Relaxed structures from a DFT study of Ni(cyclo[C(CHCH3)CHCHCHCH]) adsorbed on Ni-terminated δ-Ni2Si(100) (axes b < a < c)

They can include metastable forms and reference structures, such as a clean host or a free molecule. Learned potentials proposed many of the starting structures, and made any amorphous part.

A slab (C7H8Ni49Si24), relaxed in rev-vdW-DF2 with the first 32 atoms held:
88
Lattice="10.2355 0 0 -0.551 10.2207 0 0 0 25" pbc="T T F"
Ni 0.311 1.679 6
Ni 7.85 4.234 6
Ni 5.154 6.789 6
Ni 2.457 9.344 6
Ni 4.737 0.949 6.646
Ni 2.041 3.504 6.646
Ni 9.58 6.059 6.646
Ni 6.883 8.614 6.646
Si 9.008 0.055 6.872
Si 6.311 2.61 6.872
Si 3.615 5.165 6.872
Si 0.918 7.72 6.872
Si 2.542 1.332 7.232
Si -0.155 3.887 7.232
Si 7.384 6.443 7.232
Si 4.687 8.998 7.232
Ni 8.507 2.226 7.459
Ni 5.81 4.782 7.459
Ni 3.114 7.337 7.459
Ni 0.417 9.892 7.459
Ni 6.777 0.401 8.104
Ni 4.081 2.956 8.104
Ni 1.384 5.511 8.104
Ni 8.923 8.067 8.104
Ni 0.762 2.154 8.508
Ni 8.3 4.709 8.508
Ni 5.604 7.264 8.508
Ni 2.907 9.819 8.508
Ni 9.268 0.329 9.154
Ni 6.571 2.884 9.154
Ni 3.874 5.439 9.154
Ni 1.178 7.994 9.154
Si 7.135 8.882 9.268
Si 4.988 1.231 9.356
Si 2.309 3.789 9.384
Si 9.849 6.325 9.359
Si 8.738 2.47 9.783
Si 6.034 5.006 9.79
Si 3.323 7.572 9.793
Si 0.648 10.134 9.785
Ni 2.775 1.591 9.94
Ni 0.089 4.135 9.945
Ni 7.628 6.684 9.897
Ni 4.91 9.254 9.899
Ni 1.777 5.974 10.55
Ni 7.162 0.861 10.583
Ni 4.52 3.375 10.552
Ni 9.364 8.474 10.591
Ni 0.388 1.756 11.048
Ni 7.9 4.294 11.042
Ni 5.163 6.799 10.961
Ni 2.513 9.4 11.038
Ni 6.849 8.599 11.455
Ni 4.74 0.923 11.61
Ni 2.076 3.549 11.626
Ni 9.56 6.067 11.614
Si 8.982 0.023 11.982
Ni 8.511 2.234 12.211
Ni 5.791 4.747 12.247
Si 7.379 6.423 12.207
Ni 3.075 7.318 12.239
Si 4.668 8.988 12.223
Ni 0.421 9.893 12.217
Si 2.551 1.351 12.271
Si 6.262 2.527 12.257
Si -0.138 3.902 12.276
Si 0.827 7.669 12.313
Si 3.608 5.162 12.578
Ni 4.073 2.939 12.933
Ni 1.365 5.508 12.942
Ni 6.853 0.309 13.008
Ni 8.795 8.119 13.002
Ni 5.524 7.14 13.326
C 8.105 9.009 14.799
C 6.701 9.487 14.833
C 8.106 7.603 14.936
C 6.855 0.608 15.027
C 5.854 8.281 15.017
H 8.936 9.671 15.043
C 6.698 7.148 15.072
H 4.701 0.351 15.222
H 7.664 1.324 15.212
H 5.262 2.028 15.348
H 8.946 7.009 15.296
H 4.851 8.335 15.445
H 6.439 6.193 15.53
C 5.513 0.985 15.602
H 5.529 0.905 16.705

A slab (C7H8Ni49Si24), relaxed in rev-vdW-DF2 with the first 32 atoms held:
88
Lattice="10.2355 0 0 -0.551 10.2207 0 0 0 25" pbc="T T F"
Ni 0.311 1.679 6
Ni 7.85 4.234 6
Ni 5.154 6.789 6
Ni 2.457 9.344 6
Ni 4.737 0.949 6.646
Ni 2.041 3.504 6.646
Ni 9.58 6.059 6.646
Ni 6.883 8.614 6.646
Si 9.008 0.055 6.872
Si 6.311 2.61 6.872
Si 3.615 5.165 6.872
Si 0.918 7.72 6.872
Si 2.542 1.332 7.232
Si -0.155 3.887 7.232
Si 7.384 6.443 7.232
Si 4.687 8.998 7.232
Ni 8.507 2.226 7.459
Ni 5.81 4.782 7.459
Ni 3.114 7.337 7.459
Ni 0.417 9.892 7.459
Ni 6.777 0.401 8.104
Ni 4.081 2.956 8.104
Ni 1.384 5.511 8.104
Ni 8.923 8.067 8.104
Ni 0.762 2.154 8.508
Ni 8.3 4.709 8.508
Ni 5.604 7.264 8.508
Ni 2.907 9.819 8.508
Ni 9.268 0.329 9.154
Ni 6.571 2.884 9.154
Ni 3.874 5.439 9.154
Ni 1.178 7.994 9.154
Si 2.293 3.773 9.271
Si 5.007 1.215 9.358
Si 9.831 6.342 9.36
Si 7.152 8.898 9.383
Si 8.716 2.462 9.793
Si 6.04 5.023 9.785
Si 3.345 7.58 9.78
Si 0.641 10.116 9.789
Ni 2.786 1.574 9.897
Ni 0.067 4.144 9.902
Ni 7.618 6.7 9.942
Ni 4.932 9.246 9.941
Ni 7.172 0.862 10.549
Ni 4.52 3.365 10.592
Ni 1.766 5.969 10.585
Ni 9.362 8.486 10.55
Ni 0.321 1.688 10.958
Ni 7.904 4.288 11.04
Ni 5.234 6.865 11.046
Ni 2.509 9.409 11.042
Ni 2.005 3.487 11.46
Ni 4.721 0.958 11.611
Ni 9.58 6.032 11.616
Ni 6.92 8.657 11.625
Si 3.585 5.128 11.986
Si 2.541 1.313 12.207
Ni 8.47 2.205 12.238
Si -0.177 3.879 12.226
Ni 5.811 4.782 12.219
Ni 3.119 7.344 12.191
Ni 0.399 9.858 12.247
Si 6.224 2.559 12.312
Si 7.39 6.46 12.275
Si 0.866 7.638 12.258
Si 4.706 9.015 12.271
Si 9.001 0.048 12.569
Ni 6.759 0.396 12.942
Ni 8.915 8.046 12.934
Ni 3.959 3.002 13.009
Ni 1.459 5.426 13.017
Ni 0.684 2.034 13.318
C 3.307 3.864 14.819
C 1.921 4.389 14.831
C 3.253 2.458 14.944
C 1.028 3.212 14.991
C 1.526 5.729 15.039
C 1.83 2.05 15.067
H 4.166 4.481 15.081
H 3.467 6.721 15.051
H 4.071 1.83 15.299
H 0.479 5.868 15.337
H 2.082 7.805 15.281
H 0.023 3.318 15.404
H 1.534 1.109 15.535
C 2.473 6.804 15.513
H 2.598 6.738 16.61

A slab (C7H8Ni49Si24), relaxed in rev-vdW-DF2 with the first 32 atoms held:
88
Lattice="10.2355 0 0 -0.551 10.2207 0 0 0 25" pbc="T T F"
Ni 0.311 1.679 6
Ni 7.85 4.234 6
Ni 5.154 6.789 6
Ni 2.457 9.344 6
Ni 4.737 0.949 6.646
Ni 2.041 3.504 6.646
Ni 9.58 6.059 6.646
Ni 6.883 8.614 6.646
Si 9.008 0.055 6.872
Si 6.311 2.61 6.872
Si 3.615 5.165 6.872
Si 0.918 7.72 6.872
Si 2.542 1.332 7.232
Si -0.155 3.887 7.232
Si 7.384 6.443 7.232
Si 4.687 8.998 7.232
Ni 8.507 2.226 7.459
Ni 5.81 4.782 7.459
Ni 3.114 7.337 7.459
Ni 0.417 9.892 7.459
Ni 6.777 0.401 8.104
Ni 4.081 2.956 8.104
Ni 1.384 5.511 8.104
Ni 8.923 8.067 8.104
Ni 0.762 2.154 8.508
Ni 8.3 4.709 8.508
Ni 5.604 7.264 8.508
Ni 2.907 9.819 8.508
Ni 9.268 0.329 9.154
Ni 6.571 2.884 9.154
Ni 3.874 5.439 9.154
Ni 1.178 7.994 9.154
Si 9.832 6.326 9.273
Si 5.005 1.232 9.382
Si 2.312 3.77 9.362
Si 7.133 8.899 9.361
Si 8.732 2.448 9.789
Si 6.02 5.018 9.787
Si 3.346 7.578 9.787
Si 0.645 10.136 9.787
Ni 2.785 1.58 9.946
Ni 0.09 4.123 9.899
Ni 7.606 6.7 9.899
Ni 4.922 9.255 9.946
Ni 7.214 0.828 10.554
Ni 4.481 3.414 10.551
Ni 1.825 5.915 10.583
Ni 9.303 8.528 10.584
Ni 0.36 1.736 11.043
Ni 7.861 4.243 10.953
Ni 5.209 6.845 11.042
Ni 2.52 9.41 11.05
Ni 9.541 6.021 11.458
Ni 4.762 0.975 11.621
Ni 2.018 3.513 11.617
Ni 6.894 8.594 11.617
Si 0.889 7.69 11.949
Ni 8.487 2.191 12.242
Si -0.15 3.868 12.223
Ni 5.774 4.76 12.227
Si 7.366 6.448 12.223
Ni 3.114 7.329 12.226
Ni 0.411 9.892 12.226
Si 2.547 1.34 12.277
Si 3.526 5.107 12.31
Si 4.694 9.002 12.277
Si 8.404 10.187 12.309
Si 6.288 2.586 12.514
Ni 6.763 0.373 12.935
Ni 4.054 2.942 12.933
Ni 1.267 5.608 13.005
Ni 9.027 7.964 13.009
Ni 8.185 4.59 13.318
C 0.931 6.646 14.816
C -0.129 7.685 14.818
C 0.309 5.378 14.874
C 9.072 5.578 14.937
C 8.847 7.045 14.887
H 1.947 6.86 15.148
H 0.069 8.708 15.139
H 0.773 4.464 15.25
C 8.139 4.596 15.338
H 7.937 7.506 15.273
H 6.336 5.811 15.455
H 8.561 3.627 15.634
H 6.086 4.086 15.764
C 6.786 4.92 15.915
H 6.864 5.098 17.003

A slab (C7H8Ni49Si24), relaxed in rev-vdW-DF2 with the first 32 atoms held:
88
Lattice="10.2355 0 0 -0.551 10.2207 0 0 0 25" pbc="T T F"
Ni 0.311 1.679 6
Ni 7.85 4.234 6
Ni 5.154 6.789 6
Ni 2.457 9.344 6
Ni 4.737 0.949 6.646
Ni 2.041 3.504 6.646
Ni 9.58 6.059 6.646
Ni 6.883 8.614 6.646
Si 9.008 0.055 6.872
Si 6.311 2.61 6.872
Si 3.615 5.165 6.872
Si 0.918 7.72 6.872
Si 2.542 1.332 7.232
Si -0.155 3.887 7.232
Si 7.384 6.443 7.232
Si 4.687 8.998 7.232
Ni 8.507 2.226 7.459
Ni 5.81 4.782 7.459
Ni 3.114 7.337 7.459
Ni 0.417 9.892 7.459
Ni 6.777 0.401 8.104
Ni 4.081 2.956 8.104
Ni 1.384 5.511 8.104
Ni 8.923 8.067 8.104
Ni 0.762 2.154 8.508
Ni 8.3 4.709 8.508
Ni 5.604 7.264 8.508
Ni 2.907 9.819 8.508
Ni 9.268 0.329 9.154
Ni 6.571 2.884 9.154
Ni 3.874 5.439 9.154
Ni 1.178 7.994 9.154
Si 7.131 8.876 9.251
Si 4.982 1.23 9.383
Si 2.299 3.775 9.409
Si 9.847 6.319 9.382
Si 8.726 2.494 9.762
Si 6.04 5.028 9.791
Si 3.348 7.58 9.791
Si 0.673 10.125 9.762
Ni 7.626 6.692 9.919
Ni 4.925 9.254 9.918
Ni 2.787 1.583 9.984
Ni 0.083 4.146 9.981
Ni 4.5 3.413 10.548
Ni 1.818 5.955 10.546
Ni 7.135 0.897 10.571
Ni 9.397 8.45 10.568
Ni 0.355 1.725 10.913
Ni 7.911 4.304 11.038
Ni 2.526 9.409 11.037
Ni 5.204 6.843 11.064
Ni 6.888 8.62 11.464
Ni 4.763 0.909 11.659
Ni 2.007 3.466 11.661
Ni 9.537 6.084 11.659
Si 9.025 0.073 11.768
Ni 8.496 2.239 12.214
Si 6.257 2.544 12.239
Ni 5.816 4.775 12.225
Ni 3.106 7.342 12.225
Si 0.855 7.661 12.24
Ni 0.433 9.882 12.21
Si 3.571 5.12 12.261
Si 7.374 6.495 12.259
Si 4.739 8.99 12.258
Si 2.576 1.318 12.367
Si -0.17 3.92 12.355
Ni 4.089 2.955 12.92
Ni 1.381 5.518 12.918
Ni 7.008 0.327 13.001
Ni 8.841 8.299 12.999
Ni 0.471 1.846 13.336
C 8.107 0.86 14.743
C 9.309 9.47 14.729
C 9.589 0.717 14.77
C 8.067 8.786 14.862
C 6.984 9.782 14.865
H 7.623 1.77 15.096
H 0.031 9.08 15.074
C 0.264 1.663 15.315
H 7.948 7.8 15.314
H 6.011 9.575 15.312
H 9.184 3.387 15.526
H 1.217 1.248 15.668
C 10.061 2.93 16.005
H 0.634 3.675 15.999
H 9.805 2.725 17.061
